Relaxed surfaces of Zr5C4Sb (P63/mmc)

Miller indices refer to the conventional cell with roughly a = 3.4 Å, c = 30.3 Å. A slab's termination, or an adsorbate's site, needn't be the most stable one. Unless it was free, the lattice is the bulk crystal's, which may come from another functional.

A (0001) slab with Sb beyond the crystal's formula (C8Sb3Zr10), relaxed in r2SCAN:
21
Lattice="3.3746 0 0 -1.6873 2.9225 0 0 0 45.3781" pbc="T T F"
Sb 1.687 0.974 7.382
Zr 0 1.948 9.809
C 0 0 10.973
Zr 1.687 0.974 12.446
C 0 1.948 13.726
Zr 0 0 15.094
C 1.687 0.974 16.452
Zr 0 1.948 17.741
C 0 0 19.197
Zr 1.687 0.974 20.368
Sb 0 1.948 22.689
Zr 1.687 0.974 25.01
C 0 0 26.181
Zr 0 1.948 27.637
C 1.687 0.974 28.926
Zr 0 0 30.285
C 0 1.948 31.652
Zr 1.687 0.974 32.932
C 0 0 34.405
Zr 0 1.948 35.569
Sb 1.687 0.974 37.996
